Relaxed structures from a DFT study of these cases:
- MoO2Cl2 adsorbed on a full inhibitor layer of acetic acid (bound by AcOH + OH* → C2H3O2* + H2O; 0.7 per nm²) on methylated amorphous SiO2 (a model of SiOCH), with 2.8 Si-CH3 and 1.4 OH per nm²
- the reaction O-H* + MoO2Cl2 → O-MoO2Cl* + HCl at a full inhibitor layer of acetic acid (bound by AcOH + OH* → C2H3O2* + H2O; 0.7 per nm²) on methylated amorphous SiO2 (a model of SiOCH), with 2.8 Si-CH3 and 1.4 OH per nm²
- the reaction [C2H3O2]* + MoO2Cl2 → Cl* + [C2H3O2]MoO2Cl at a full inhibitor layer of acetic acid (bound by AcOH + OH* → C2H3O2* + H2O; 0.7 per nm²) on methylated amorphous SiO2 (a model of SiOCH), with 2.8 Si-CH3 and 1.4 OH per nm²

They can include metastable forms and reference structures, such as a clean host or a free molecule. Learned potentials proposed many of the starting structures, and made any amorphous part.

A slab (C6Cl2H22MoO59Si29), relaxed in r2SCAN+rVV10 with the first 34 atoms held:
119
Lattice="12.0481 0 0 -0.1842 12.0409 0 0 0 27.5" pbc="T T F"
H 6.495 8.504 6
H 1.397 2.37 6.221
H 5.891 4.253 6.189
H 11.44 11.547 6.235
O 0.269 11.591 6.618
O 0.771 2.226 6.933
O 8.161 3.645 7.092
H 10.633 4.226 7.212
Si 6.606 3.958 7.436
Si 6.571 8.685 7.449
Si 0.771 0.764 7.654
O 7.192 10.182 7.743
H 2.94 4.14 7.884
Si 9.444 3.98 8.027
O 5.941 2.668 8.148
O 7.549 7.546 8.092
O 5.076 8.57 8.086
O 2.237 0.405 8.21
O 6.488 5.182 8.481
O 9.145 0.083 8.704
O 11.695 0.874 8.784
O 9.067 5.368 8.81
O 3.884 10.753 8.875
O 9.703 2.679 8.951
Si 7.654 6.183 8.968
Si 7.948 10.878 9
Si 3.326 0.06 9.347
Si 10.2 1.178 9.301
Si 4.285 9.267 9.312
O 8.806 9.659 9.647
O 2.968 8.441 9.835
O 6.863 11.426 10.101
O 5.329 9.28 10.562
O 2.308 11.819 10.685
Si 3.013 4.297 9.329
O 3.008 5.892 9.462
O 4.474 1.163 9.657
Si 5.363 2.514 9.667
O 4.381 3.746 9.989
O 1.798 3.601 10.148
O 7.3 6.459 10.515
Si 2.854 7.022 10.575
O 6.532 2.625 10.805
O 10.323 1.094 10.905
Si 9.193 9.479 11.218
O 1.413 6.794 11.29
O 11.726 3.272 11.54
O 10.663 10.026 11.514
O 4.14 7.025 11.575
Si 1.301 3.307 11.664
O 9.013 7.962 11.719
Si 7.086 11.468 11.715
Si 10.461 2.35 11.916
O 9.03 3.164 11.86
Si 7.67 7.085 11.949
Si 4.97 8.396 11.917
Si 7.572 2.412 12.031
Si 2.001 0.286 12.139
O 7.933 0.847 12.062
O 8.163 10.347 12.101
O 1.962 1.921 12.201
O 0.312 11.808 12.299
O 6.409 7.96 12.518
O 1.691 4.569 12.641
Si 1.164 6.113 12.745
O 5.857 11.272 12.744
Si 11.431 10.613 12.807
O 3.984 9.227 12.88
O 7.991 5.951 13.029
O 2.753 11.584 13.229
O 11.7 6.118 13.346
O 0.234 9.344 13.334
O 10.74 1.849 13.416
O 7.062 2.761 13.531
H 9.195 3.874 13.747
O 1.917 7.16 13.75
O 10.416 11.272 13.916
Si 3.355 10.271 13.957
Si 1.133 8.472 14.355
Si 5.953 11.25 14.41
Si 10.289 0.729 14.481
O 9.149 4.267 14.629
Si 8.489 5.763 14.568
H 7.075 9.13 14.681
O 8.749 1.013 14.831
H 8.275 10.413 14.755
O 6.203 0.733 14.93
Si 7.351 1.872 14.905
Si 11.296 6.438 14.921
O 9.715 6.789 14.927
O 2.273 9.476 14.881
O 4.528 10.705 14.954
O 1.082 0.845 15.057
C 7.267 10.138 15.052
O 0.067 7.811 15.413
H 6.217 5.522 15.45
H 11.401 4.125 15.725
C 7.111 6.077 15.738
H 6.865 7.141 15.721
O 11.065 0.983 15.92
C 0.369 1.001 16.017
H 0.872 5 16.024
C 11.83 5.077 16.037
H 7.21 10.119 16.144
C 7.21 2.782 16.489
H 6.315 3.404 16.513
O -0.022 10.338 16.559
H 8.079 3.396 16.706
H 7.372 5.814 16.764
H 11.523 5.277 17.067
H 7.106 2.029 17.274
C 0.832 1.265 17.411
H 1.907 1.125 17.474
H 0.576 2.292 17.679
Cl 9.964 8.104 17.841
Mo -0.114 9.21 17.8
Cl 1.767 7.98 18.041
H 0.314 0.608 18.11
O -0.156 10.137 19.195

A slab (C6Cl2H22MoO59Si29), relaxed in r2SCAN+rVV10 with the first 34 atoms held:
119
Lattice="12.0481 0 0 -0.1842 12.0409 0 0 0 27.5" pbc="T T F"
H 6.495 8.504 6
H 1.397 2.37 6.221
H 5.891 4.253 6.189
H 11.44 11.547 6.235
O 0.269 11.591 6.618
O 0.771 2.226 6.933
O 8.161 3.645 7.092
H 10.633 4.226 7.212
Si 6.606 3.958 7.436
Si 6.571 8.685 7.449
Si 0.771 0.764 7.654
O 7.192 10.182 7.743
H 2.94 4.14 7.884
Si 9.444 3.98 8.027
O 5.941 2.668 8.148
O 7.549 7.546 8.092
O 5.076 8.57 8.086
O 2.237 0.405 8.21
O 6.488 5.182 8.481
O 9.145 0.083 8.704
O 11.695 0.874 8.784
O 9.067 5.368 8.81
O 3.884 10.753 8.875
O 9.703 2.679 8.951
Si 7.654 6.183 8.968
Si 7.948 10.878 9
Si 3.326 0.06 9.347
Si 10.2 1.178 9.301
Si 4.285 9.267 9.312
O 8.806 9.659 9.647
O 2.968 8.441 9.835
O 6.863 11.426 10.101
O 5.329 9.28 10.562
O 2.308 11.819 10.685
Si 3.013 4.293 9.331
O 3.004 5.889 9.466
O 4.475 1.163 9.659
Si 5.365 2.514 9.668
O 4.383 3.746 9.99
O 1.802 3.591 10.151
O 7.301 6.458 10.516
Si 2.854 7.022 10.575
O 6.538 2.628 10.804
O 10.326 1.092 10.905
Si 9.196 9.476 11.216
O 1.414 6.795 11.293
O 11.726 3.27 11.546
O 10.671 10.015 11.504
O 4.141 7.027 11.575
Si 1.3 3.303 11.667
O 9.014 7.961 11.716
Si 7.087 11.465 11.716
Si 10.468 2.339 11.926
O 9.037 3.155 11.878
Si 4.97 8.398 11.918
Si 7.573 2.411 12.033
Si 7.67 7.086 11.95
Si 2.004 0.279 12.141
O 7.931 0.846 12.06
O 8.169 10.347 12.098
O 1.952 1.915 12.214
O 0.322 11.786 12.305
O 6.41 7.962 12.517
O 1.694 4.566 12.642
Si 1.173 6.111 12.747
O 5.861 11.266 12.748
Si 11.43 10.597 12.805
O 3.982 9.226 12.884
O 7.993 5.958 13.035
O 2.774 11.593 13.222
O 0.219 9.317 13.338
O 10.765 1.826 13.42
O 11.712 6.126 13.354
O 7.057 2.763 13.531
H 9.19 3.886 13.737
O 1.933 7.158 13.749
O 10.398 11.252 13.896
Si 3.36 10.278 13.958
Si 1.148 8.467 14.346
Si 5.959 11.247 14.415
Si 10.285 0.705 14.476
O 9.164 4.277 14.621
Si 8.495 5.772 14.573
H 7.062 9.124 14.699
H 8.278 10.391 14.744
O 8.748 1.014 14.811
O 6.204 0.732 14.929
Si 7.351 1.871 14.903
Si 11.295 6.419 14.929
O 9.724 6.797 14.931
O 2.263 9.493 14.875
O 4.532 10.703 14.958
O 1.06 0.517 15.148
C 7.27 10.134 15.056
O 0.096 7.795 15.425
H 6.231 5.506 15.465
H 11.464 4.091 15.662
C 7.119 6.074 15.746
H 6.86 7.135 15.726
O 11.048 0.933 15.925
C 11.833 5.048 16.029
C 0.337 0.777 16.077
H 0.877 5.02 16.073
H 7.228 10.126 16.148
C 7.227 2.778 16.49
H 6.325 3.387 16.534
H 8.092 3.402 16.691
O 11.618 10.103 16.69
H 7.391 5.822 16.771
H 11.46 5.199 17.044
H 7.151 2.021 17.274
C 0.774 0.995 17.486
H 1.818 0.717 17.597
H 0.644 2.05 17.736
O 10.543 7.744 17.653
Mo 11.884 8.762 17.677
Cl 1.902 7.786 17.805
H 0.144 0.42 18.165
Cl 11.846 9.656 19.753

A slab (C6H22O57Si29), relaxed in r2SCAN+rVV10 with the first 34 atoms held:
114
Lattice="12.0481 0 0 -0.1842 12.0409 0 0 0 25" pbc="T T F"
H 6.495 8.504 6
H 1.397 2.37 6.221
H 5.891 4.253 6.189
H 11.44 11.547 6.235
O 0.269 11.591 6.618
O 0.771 2.226 6.933
O 8.161 3.645 7.092
H 10.633 4.226 7.212
Si 6.606 3.958 7.436
Si 6.571 8.685 7.449
Si 0.771 0.764 7.654
O 7.192 10.182 7.744
H 2.94 4.14 7.884
Si 9.444 3.98 8.027
O 5.941 2.668 8.148
O 7.549 7.546 8.092
O 5.076 8.57 8.086
O 2.237 0.405 8.21
O 6.488 5.182 8.481
O 9.145 0.083 8.704
O 11.695 0.874 8.784
O 9.067 5.368 8.81
O 3.884 10.753 8.875
O 9.703 2.679 8.951
Si 7.654 6.183 8.968
Si 7.948 10.878 9.001
Si 3.326 0.06 9.347
Si 10.2 1.178 9.301
Si 4.285 9.267 9.312
O 8.806 9.659 9.647
O 2.968 8.441 9.835
O 6.863 11.426 10.101
O 5.329 9.28 10.562
O 2.308 11.819 10.685
Si 3.014 4.296 9.331
O 3.008 5.891 9.465
O 4.475 1.163 9.659
Si 5.365 2.514 9.667
O 4.385 3.746 9.99
O 1.804 3.595 10.154
O 7.305 6.457 10.516
Si 2.85 7.022 10.577
O 6.54 2.627 10.802
O 10.323 1.091 10.905
Si 9.198 9.48 11.215
O 1.408 6.79 11.289
O 11.731 3.263 11.549
O 10.672 10.023 11.498
O 4.138 7.027 11.576
Si 1.306 3.308 11.671
O 9.017 7.965 11.717
Si 7.087 11.466 11.715
Si 10.471 2.337 11.926
O 9.041 3.154 11.881
Si 7.675 7.087 11.95
Si 4.97 8.397 11.918
Si 7.576 2.411 12.031
Si 2.003 0.285 12.138
O 7.933 0.846 12.062
O 8.169 10.349 12.099
O 1.966 1.922 12.219
O 0.308 11.82 12.294
O 6.411 7.958 12.516
O 1.691 4.57 12.646
O 5.858 11.272 12.743
Si 1.159 6.117 12.751
Si 11.443 10.606 12.792
O 3.989 9.229 12.887
O 8.009 5.96 13.033
O 2.758 11.586 13.223
O 0.267 9.352 13.308
O 10.766 1.822 13.423
O 11.697 6.118 13.354
O 7.056 2.762 13.528
H 9.197 3.885 13.739
O 1.927 7.164 13.743
O 10.405 11.243 13.897
Si 3.35 10.271 13.962
Si 1.136 8.471 14.357
Si 5.949 11.25 14.409
Si 10.28 0.696 14.467
O 9.156 4.268 14.626
Si 8.5 5.767 14.575
H 7.064 9.127 14.671
H 8.269 10.402 14.749
O 8.746 1.008 14.813
O 6.202 0.733 14.93
Si 7.35 1.87 14.898
Si 11.306 6.467 14.934
O 2.27 9.482 14.89
O 9.715 6.791 14.968
C 7.26 10.133 15.047
O 4.523 10.711 14.956
O 1.045 0.403 15.183
H 6.222 5.479 15.419
O 0.066 7.834 15.393
H 11.401 4.151 15.744
C 7.094 6.06 15.719
H 6.82 7.117 15.682
O 11.041 0.915 15.926
H 0.881 5.015 16.027
C 11.839 5.101 16.048
C 0.326 0.747 16.086
H 7.204 10.107 16.138
C 7.226 2.775 16.487
H 6.329 3.394 16.523
H 8.095 3.392 16.694
H 7.34 5.818 16.753
H 11.544 5.309 17.079
H 7.134 2.019 17.271
C 0.767 1.039 17.483
H 1.84 0.898 17.568
H 0.493 2.062 17.743
H 0.241 0.38 18.175

A slab (C6Cl2H22MoO59Si29), relaxed in r2SCAN+rVV10 with the first 34 atoms held:
119
Lattice="12.0481 0 0 -0.1842 12.0409 0 0 0 27.5" pbc="T T F"
H 6.495 8.504 6
H 1.397 2.37 6.221
H 5.891 4.253 6.189
H 11.44 11.547 6.235
O 0.269 11.591 6.618
O 0.771 2.226 6.933
O 8.161 3.645 7.092
H 10.633 4.226 7.212
Si 6.606 3.958 7.436
Si 6.571 8.685 7.449
Si 0.771 0.764 7.654
O 7.192 10.182 7.743
H 2.94 4.14 7.884
Si 9.444 3.98 8.027
O 5.941 2.668 8.148
O 7.549 7.546 8.092
O 5.076 8.57 8.086
O 2.237 0.405 8.21
O 6.488 5.182 8.481
O 9.145 0.083 8.704
O 11.695 0.874 8.784
O 9.067 5.368 8.81
O 3.884 10.753 8.875
O 9.703 2.679 8.951
Si 7.654 6.183 8.968
Si 7.948 10.878 9
Si 3.326 0.06 9.347
Si 10.2 1.178 9.301
Si 4.285 9.267 9.312
O 8.806 9.659 9.647
O 2.968 8.441 9.835
O 6.863 11.426 10.101
O 5.329 9.28 10.562
O 2.308 11.819 10.685
Si 3.023 4.283 9.322
O 3.034 5.88 9.452
O 4.476 1.161 9.658
Si 5.364 2.513 9.662
O 4.388 3.744 9.994
O 1.815 3.542 10.11
O 7.312 6.378 10.54
Si 2.857 7.015 10.553
O 6.545 2.645 10.773
O 10.343 1.095 10.906
O 1.392 6.767 11.213
Si 9.183 9.488 11.212
O 11.76 3.267 11.537
O 10.658 9.993 11.545
Si 1.331 3.272 11.636
O 4.123 7.038 11.58
O 9.002 7.955 11.638
O 9.065 3.198 11.715
Si 7.082 11.499 11.73
Si 10.466 2.38 11.894
Si 7.692 7.059 11.944
Si 4.971 8.398 11.929
Si 7.624 2.476 11.967
Si 1.964 0.248 12.132
O 7.919 0.891 12.054
O 8.151 10.356 12.099
O 1.953 1.885 12.215
O 0.269 11.786 12.292
O 6.412 7.913 12.508
O 1.783 4.549 12.563
Si 1.185 6.068 12.661
Si 11.386 10.614 12.848
O 5.882 11.307 12.804
O 4.031 9.237 12.927
O 8.132 6.061 13.145
O 2.668 11.503 13.212
O 11.731 5.963 13.272
O 10.698 1.89 13.415
O 7.161 2.928 13.452
O 0.13 9.345 13.473
O 1.902 7.151 13.652
O 10.319 11.304 13.887
Si 3.302 10.234 13.989
H 10.045 8.443 14.068
H 8.378 9.002 14.091
Cl 4.589 4.839 14.267
Si 10.199 0.761 14.448
Si 1.076 8.377 14.378
Si 5.823 11.459 14.467
Si 8.646 6.594 14.609
C 9.093 8.362 14.593
O 6.057 1.001 14.814
O 8.66 1.075 14.787
Si 7.314 2.023 14.816
Si 11.546 6.04 14.92
O 2.236 9.384 14.891
O 4.401 10.868 14.965
O 0.937 0.352 15.178
O 9.951 5.81 15.175
H 8.087 10.697 15.226
O 0.059 7.548 15.364
O 4.975 7.81 15.405
H 0.061 3.736 15.457
H 6.805 9.497 15.514
C 7.047 10.558 15.492
H 1.494 4.763 15.6
O 7.394 6.249 15.636
H 9.25 8.729 15.608
Mo 5.542 6.258 15.715
C 0.419 4.714 15.791
O 10.956 0.961 15.912
C 0.228 0.701 16.089
C 7.33 3.04 16.34
H 8.089 3.823 16.318
H 6.352 3.489 16.529
H 6.897 10.945 16.506
H 0.276 4.782 16.871
H 7.543 2.385 17.188
O 5.046 5.851 17.286
C 0.663 0.892 17.503
H 1.732 0.722 17.585
H 0.411 1.9 17.835
H 3.988 4.445 17.864
Cl 3.27 3.372 17.997
H 0.117 0.196 18.144

A slab (C6ClH21MoO59Si29), relaxed in r2SCAN+rVV10 with the first 34 atoms held:
117
Lattice="12.0481 0 0 -0.1842 12.0409 0 0 0 27.5" pbc="T T F"
H 6.495 8.504 6
H 1.397 2.37 6.221
H 5.891 4.253 6.189
H 11.44 11.547 6.235
O 0.269 11.591 6.618
O 0.771 2.226 6.933
O 8.161 3.645 7.092
H 10.633 4.226 7.212
Si 6.606 3.958 7.436
Si 6.571 8.685 7.449
Si 0.771 0.764 7.654
O 7.192 10.182 7.743
H 2.94 4.14 7.884
Si 9.444 3.98 8.027
O 5.941 2.668 8.148
O 7.549 7.546 8.092
O 5.076 8.57 8.086
O 2.237 0.405 8.21
O 6.488 5.182 8.481
O 9.145 0.083 8.704
O 11.695 0.874 8.784
O 9.067 5.368 8.81
O 3.884 10.753 8.875
O 9.703 2.679 8.951
Si 7.654 6.183 8.968
Si 7.948 10.878 9
Si 3.326 0.06 9.347
Si 10.2 1.178 9.301
Si 4.285 9.267 9.312
O 8.806 9.659 9.647
O 2.968 8.441 9.835
O 6.863 11.426 10.101
O 5.329 9.28 10.562
O 2.308 11.819 10.685
Si 3.026 4.284 9.322
O 3.043 5.88 9.45
O 4.477 1.16 9.659
Si 5.365 2.512 9.661
O 4.388 3.741 9.995
O 1.816 3.546 10.111
O 7.312 6.38 10.54
Si 2.861 7.014 10.552
O 6.55 2.645 10.766
O 10.345 1.096 10.906
O 1.396 6.765 11.211
Si 9.183 9.487 11.212
O 11.763 3.267 11.537
O 10.659 9.994 11.539
Si 1.334 3.274 11.636
O 4.123 7.039 11.582
O 9.003 7.956 11.641
O 9.067 3.2 11.716
Si 7.085 11.501 11.731
Si 10.468 2.381 11.893
Si 7.695 7.056 11.947
Si 4.975 8.397 11.931
O 7.924 0.893 12.047
Si 7.626 2.478 11.963
Si 1.966 0.25 12.133
O 8.154 10.358 12.1
O 1.957 1.887 12.216
O 0.272 11.788 12.292
O 6.415 7.914 12.51
O 1.784 4.548 12.567
Si 1.19 6.069 12.66
Si 11.39 10.611 12.841
O 5.89 11.315 12.812
O 4.039 9.238 12.932
O 8.136 6.056 13.143
O 2.67 11.505 13.213
O 11.735 5.966 13.269
O 10.699 1.89 13.414
O 7.159 2.923 13.448
O 0.134 9.344 13.466
O 1.905 7.153 13.65
O 10.328 11.3 13.887
Si 3.306 10.236 13.991
H 10.031 8.447 14.072
H 8.36 8.994 14.094
Cl 4.57 4.835 14.291
Si 10.198 0.757 14.441
Si 1.079 8.38 14.375
Si 5.826 11.464 14.475
Si 8.637 6.588 14.614
C 9.08 8.359 14.596
O 6.056 1.007 14.83
O 8.656 1.06 14.773
Si 7.319 2.022 14.813
Si 11.545 6.049 14.915
O 2.236 9.389 14.891
O 4.4 10.875 14.969
O 0.947 0.43 15.166
O 9.954 5.813 15.173
H 8.086 10.687 15.231
O 0.06 7.555 15.362
H 0.073 3.749 15.47
O 4.957 7.802 15.481
C 7.047 10.564 15.506
H 1.5 4.791 15.59
O 7.396 6.235 15.64
H 9.232 8.725 15.612
H 6.792 9.507 15.551
C 0.428 4.731 15.792
Mo 5.538 6.244 15.755
O 10.947 0.962 15.911
C 0.227 0.747 16.08
C 7.378 3.04 16.335
H 8.167 3.793 16.3
H 6.426 3.534 16.539
H 6.909 10.974 16.512
H 0.283 4.816 16.871
H 7.581 2.377 17.179
O 5.085 5.815 17.319
C 0.658 0.945 17.495
H 1.734 0.83 17.576
H 0.349 1.932 17.842
H 0.152 0.214 18.128

A slab (C6Cl2H22MoO59Si29), relaxed in r2SCAN+rVV10 with the first 34 atoms held:
119
Lattice="12.0481 0 0 -0.1842 12.0409 0 0 0 27.5" pbc="T T F"
H 6.495 8.504 6
H 1.397 2.37 6.221
H 5.891 4.253 6.189
H 11.44 11.547 6.235
O 0.269 11.591 6.618
O 0.771 2.226 6.933
O 8.161 3.645 7.092
H 10.633 4.226 7.212
Si 6.606 3.958 7.436
Si 6.571 8.685 7.449
Si 0.771 0.764 7.654
O 7.192 10.182 7.743
H 2.94 4.14 7.884
Si 9.444 3.98 8.027
O 5.941 2.668 8.148
O 7.549 7.546 8.092
O 5.076 8.57 8.086
O 2.237 0.405 8.21
O 6.488 5.182 8.481
O 9.145 0.083 8.704
O 11.695 0.874 8.784
O 9.067 5.368 8.81
O 3.884 10.753 8.875
O 9.703 2.679 8.951
Si 7.654 6.183 8.968
Si 7.948 10.878 9
Si 3.326 0.06 9.347
Si 10.2 1.178 9.301
Si 4.285 9.267 9.312
O 8.806 9.659 9.647
O 2.968 8.441 9.835
O 6.863 11.426 10.101
O 5.329 9.28 10.562
O 2.308 11.819 10.685
Si 3.013 4.301 9.33
O 3.025 5.896 9.464
O 4.475 1.163 9.659
Si 5.367 2.512 9.67
O 4.378 3.74 9.996
O 1.793 3.617 10.15
O 7.305 6.456 10.521
Si 2.848 7.024 10.576
O 6.524 2.629 10.825
O 10.326 1.085 10.902
Si 9.205 9.472 11.212
O 1.405 6.785 11.276
O 11.712 3.265 11.532
O 10.686 10.013 11.471
O 4.133 7.033 11.581
Si 1.281 3.318 11.66
O 9.01 7.959 11.723
Si 7.099 11.461 11.715
Si 10.46 2.332 11.923
O 9.035 3.156 11.872
Si 4.958 8.411 11.917
O 7.952 0.84 12.042
Si 7.581 2.398 12.04
Si 7.659 7.093 11.96
Si 2.013 0.298 12.136
O 8.184 10.347 12.095
O 1.958 1.935 12.196
O 0.319 11.834 12.324
O 6.396 7.975 12.516
O 1.654 4.575 12.647
H 4.3 3.992 12.72
Si 1.134 6.13 12.743
O 3.954 9.257 12.847
Si 11.458 10.59 12.767
O 5.878 11.275 12.752
O 7.941 5.975 13.07
O 11.675 6.157 13.329
O 0.311 9.348 13.253
O 2.746 11.624 13.26
O 10.764 1.807 13.41
O 7.082 2.721 13.549
C 4.515 4.527 13.641
H 4.118 5.54 13.61
H 9.204 3.94 13.733
H 5.599 4.594 13.748
O 1.931 7.158 13.734
O 10.422 11.219 13.871
Si 3.357 10.286 13.959
Si 1.147 8.479 14.343
Si 5.983 11.231 14.421
Si 10.32 0.671 14.469
O 9.147 4.305 14.625
Si 8.49 5.803 14.604
H 7.069 9.097 14.704
H 8.298 10.354 14.722
O 8.778 0.955 14.805
O 3.666 2.579 14.812
C 3.986 3.811 14.818
Si 7.397 1.834 14.928
Si 11.29 6.505 14.919
O 9.704 6.849 14.92
O 2.273 9.496 14.878
O 4.556 10.674 14.936
O 6.236 0.707 14.967
C 7.292 10.108 15.048
O 0.054 7.874 15.362
H 11.487 4.173 15.69
H 6.253 5.571 15.686
O 3.861 4.401 15.947
C 7.181 6.114 15.853
H 6.946 7.181 15.856
C 11.836 5.149 16.024
Cl 11.425 0.905 16.146
H 0.88 5.137 16.065
H 7.262 10.113 16.14
C 7.342 2.765 16.5
H 6.535 3.496 16.54
Cl 2.826 0.407 16.743
H 8.281 3.275 16.696
Mo 3.262 2.62 16.941
H 7.544 5.863 16.852
H 11.49 5.303 17.048
H 7.154 2.045 17.299
O 1.856 3.267 17.593
O 4.472 2.707 18.103

A slab (C4ClH19O55Si29), relaxed in r2SCAN+rVV10 with the first 34 atoms held:
108
Lattice="12.0481 0 0 -0.1842 12.0409 0 0 0 27.5" pbc="T T F"
H 6.495 8.504 6
H 1.397 2.37 6.221
H 5.891 4.253 6.189
H 11.44 11.547 6.235
O 0.269 11.591 6.618
O 0.771 2.226 6.933
O 8.161 3.645 7.092
H 10.633 4.226 7.212
Si 6.606 3.958 7.436
Si 6.571 8.685 7.449
Si 0.771 0.764 7.654
O 7.192 10.182 7.743
H 2.94 4.14 7.884
Si 9.444 3.98 8.027
O 5.941 2.668 8.148
O 7.549 7.546 8.092
O 5.076 8.57 8.086
O 2.237 0.405 8.21
O 6.488 5.182 8.481
O 9.145 0.083 8.704
O 11.695 0.874 8.784
O 9.067 5.368 8.81
O 3.884 10.753 8.875
O 9.703 2.679 8.951
Si 7.654 6.183 8.968
Si 7.948 10.878 9
Si 3.326 0.06 9.347
Si 10.2 1.178 9.301
Si 4.285 9.267 9.312
O 8.806 9.659 9.647
O 2.968 8.441 9.835
O 6.863 11.426 10.101
O 5.329 9.28 10.562
O 2.308 11.819 10.685
Si 3.017 4.299 9.331
O 3.012 5.893 9.47
O 4.473 1.164 9.662
Si 5.366 2.514 9.669
O 4.385 3.745 9.99
O 1.804 3.597 10.15
O 7.307 6.462 10.517
Si 2.849 7.024 10.582
O 6.536 2.622 10.81
O 10.329 1.091 10.904
Si 9.203 9.479 11.211
O 1.407 6.792 11.292
O 11.73 3.269 11.545
O 10.683 10.026 11.474
O 4.135 7.033 11.583
Si 1.304 3.318 11.668
O 9.02 7.967 11.719
Si 7.095 11.466 11.715
Si 10.468 2.343 11.92
O 9.039 3.158 11.868
Si 4.968 8.402 11.919
Si 7.579 2.41 12.035
Si 7.674 7.091 11.953
Si 2.009 0.294 12.134
O 7.942 0.845 12.062
O 8.18 10.351 12.096
O 1.964 1.928 12.214
O 0.318 11.829 12.34
O 6.409 7.966 12.516
O 1.695 4.575 12.643
O 5.867 11.269 12.744
Si 1.162 6.122 12.757
Si 11.439 10.598 12.779
O 3.977 9.251 12.868
O 8.001 5.965 13.038
O 0.265 9.348 13.296
O 2.742 11.619 13.26
O 10.76 1.821 13.412
O 11.704 6.118 13.364
O 7.076 2.754 13.538
O 1.934 7.174 13.742
H 9.2 3.898 13.754
O 10.391 11.239 13.868
Si 3.354 10.282 13.959
Si 1.136 8.477 14.355
Si 5.966 11.244 14.411
Si 10.306 0.692 14.47
O 9.145 4.279 14.64
Si 8.497 5.781 14.582
H 7.077 9.116 14.67
H 8.28 10.393 14.747
O 8.779 1.011 14.844
O 6.231 0.724 14.932
Si 7.374 1.868 14.914
Si 11.305 6.475 14.944
O 2.263 9.503 14.88
O 4.533 10.713 14.95
O 9.715 6.808 14.954
C 7.272 10.122 15.046
H 6.212 5.535 15.43
O 0.066 7.846 15.39
C 7.101 6.087 15.735
H 6.856 7.151 15.723
H 11.421 4.16 15.766
Cl 11.455 0.884 16.133
H 0.867 5.057 16.096
C 11.824 5.123 16.074
H 7.219 10.098 16.137
C 7.236 2.782 16.494
H 6.396 3.475 16.482
H 8.143 3.328 16.742
H 7.348 5.818 16.762
H 11.489 5.328 17.093
H 7.042 2.044 17.276
